Relaxed surfaces of CdSiAs2 (I-42d)

Miller indices refer to the conventional cell with roughly a = 5.9 Å, c = 11.0 Å. A slab's termination, or an adsorbate's site, needn't be the most stable one. Unless it was free, the lattice is the bulk crystal's, which may come from another functional.

A (100) slab (12 As, 6 Cd and 6 Si atoms), relaxed in r2SCAN with the first 12 atoms held:
24
Lattice="5.9183 0 0 0 10.9397 0 0 0 23.2574" pbc="T T F"
As 4.439 1.367 9.91
As 1.24 4.102 10.149
As 1.719 9.572 10.149
As 4.439 6.837 10.389
Cd 0 0 11.629
Cd 2.959 2.735 11.629
Si 0 5.47 11.629
Si 2.959 8.205 11.629
As 1.48 6.837 12.869
As 4.678 4.102 13.108
As 4.199 9.572 13.108
As 1.48 1.367 13.348
As 4.828 10.418 7.053
As 0.904 1.123 7.27
Si 2.95 0.113 8.6
Si 5.667 2.889 8.66
Cd 5.544 8.673 8.848
Cd 3.654 4.625 8.965
Cd 2.265 4.625 14.293
Cd 0.374 8.673 14.409
Si 0.251 2.889 14.598
Si 2.968 0.113 14.657
As 5.014 1.123 15.987
As 1.09 10.418 16.204

A (100) slab with O added as an adsorbate (12 As, 6 Cd, 1 O and 6 Si atoms), relaxed in r2SCAN with the first 14 atoms held:
25
Lattice="5.9183 0 0 0 10.9397 0 0 0 23.2574" pbc="T T F"
As 4.828 10.418 5.803
As 0.904 1.123 6.02
Si 2.95 0.113 7.35
Si 5.667 2.889 7.41
Cd 5.544 8.673 7.598
Cd 3.654 4.625 7.715
As 4.439 1.367 8.66
As 1.24 4.102 8.899
As 1.719 9.572 8.899
As 4.439 6.837 9.139
Cd 0 0 10.379
Cd 2.959 2.735 10.379
Si 0 5.47 10.379
Si 2.959 8.205 10.379
As 1.484 6.826 11.676
As 1.589 1.36 11.94
As 4.768 4.033 11.895
As 4.114 9.524 11.938
Cd 2.608 4.868 13.05
Cd 0.335 8.663 13.175
Si 0.277 2.698 13.324
Si 2.915 0.092 13.386
O 1.205 3.704 14.149
As 4.965 1.069 14.674
As 1.066 10.415 14.943

A (100) slab with O added as an adsorbate (12 As, 6 Cd, 1 O and 6 Si atoms), relaxed in r2SCAN with the first 14 atoms held:
25
Lattice="5.9183 0 0 0 10.9397 0 0 0 23.2574" pbc="T T F"
As 4.828 10.418 5.803
As 0.904 1.123 6.02
Si 2.95 0.113 7.35
Si 5.667 2.889 7.41
Cd 5.544 8.673 7.598
Cd 3.654 4.625 7.715
As 4.439 1.367 8.66
As 1.24 4.102 8.899
As 1.719 9.572 8.899
As 4.439 6.837 9.139
Cd 0 0 10.379
Cd 2.959 2.735 10.379
Si 0 5.47 10.379
Si 2.959 8.205 10.379
As 1.495 6.835 11.68
As 1.525 1.38 11.897
As 4.102 9.524 11.922
As 4.805 4.069 11.97
Cd 2.491 4.74 13.04
Cd 0.342 8.743 13.157
Si 2.866 0.121 13.296
Si 0.596 2.975 13.313
O 4.135 1 13.826
As 5.517 1.379 14.962
As 1.279 10.409 14.96

A (100) slab with S added as an adsorbate (12 As, 6 Cd, 1 S and 6 Si atoms), relaxed in r2SCAN with the first 14 atoms held:
25
Lattice="5.9183 0 0 0 10.9397 0 0 0 23.2574" pbc="T T F"
As 4.828 10.418 5.803
As 0.904 1.123 6.02
Si 2.95 0.113 7.35
Si 5.667 2.889 7.41
Cd 5.544 8.673 7.598
Cd 3.654 4.625 7.715
As 4.439 1.367 8.66
As 1.24 4.102 8.899
As 1.719 9.572 8.899
As 4.439 6.837 9.139
Cd 0 0 10.379
Cd 2.959 2.735 10.379
Si 0 5.47 10.379
Si 2.959 8.205 10.379
As 1.49 6.821 11.664
As 4.768 4.044 11.899
As 4.09 9.531 11.935
As 1.565 1.383 11.962
Cd 2.665 4.945 13.103
Cd 0.295 8.615 13.167
Si 0.179 2.636 13.35
Si 2.853 0.056 13.401
As 4.884 0.996 14.676
S 1.251 3.773 14.753
As 1.007 10.359 14.942

A (100) slab with S added as an adsorbate (12 As, 6 Cd, 1 S and 6 Si atoms), relaxed in r2SCAN with the first 14 atoms held:
25
Lattice="5.9183 0 0 0 10.9397 0 0 0 23.2574" pbc="T T F"
As 4.828 10.418 5.803
As 0.904 1.123 6.02
Si 2.95 0.113 7.35
Si 5.667 2.889 7.41
Cd 5.544 8.673 7.598
Cd 3.654 4.625 7.715
As 4.439 1.367 8.66
As 1.24 4.102 8.899
As 1.719 9.572 8.899
As 4.439 6.837 9.139
Cd 0 0 10.379
Cd 2.959 2.735 10.379
Si 0 5.47 10.379
Si 2.959 8.205 10.379
As 1.555 6.759 11.632
As 4.818 4.089 11.91
As 4.111 9.513 11.916
As 1.557 1.362 12.072
Cd 2.568 4.754 13.101
Cd 0.265 8.458 13.104
Si 0.591 3.122 13.306
Si 2.861 10.875 13.433
As 1.149 10.03 14.953
As 4.864 0.357 15.069
S 5.422 2.54 15.073

A (100) slab (12 As, 6 Cd and 6 Si atoms), relaxed in r2SCAN with the first 14 atoms held:
24
Lattice="5.9183 0 0 0 10.9397 0 0 0 23.2574" pbc="T T F"
As 4.828 10.418 5.803
As 0.904 1.123 6.02
Si 2.95 0.113 7.35
Si 5.667 2.889 7.41
Cd 5.544 8.673 7.598
Cd 3.654 4.625 7.715
As 4.439 1.367 8.66
As 1.24 4.102 8.899
As 1.719 9.572 8.899
As 4.439 6.837 9.139
Cd 0 0 10.379
Cd 2.959 2.735 10.379
Si 0 5.47 10.379
Si 2.959 8.205 10.379
As 1.529 6.768 11.693
As 1.586 1.341 11.915
As 4.71 4.104 11.946
As 4.125 9.532 11.942
Cd 2.305 4.552 13.12
Cd 0.385 8.664 13.121
Si 0.334 2.796 13.246
Si 2.955 0.13 13.378
As 5.064 1.149 14.669
As 1.1 10.439 14.907
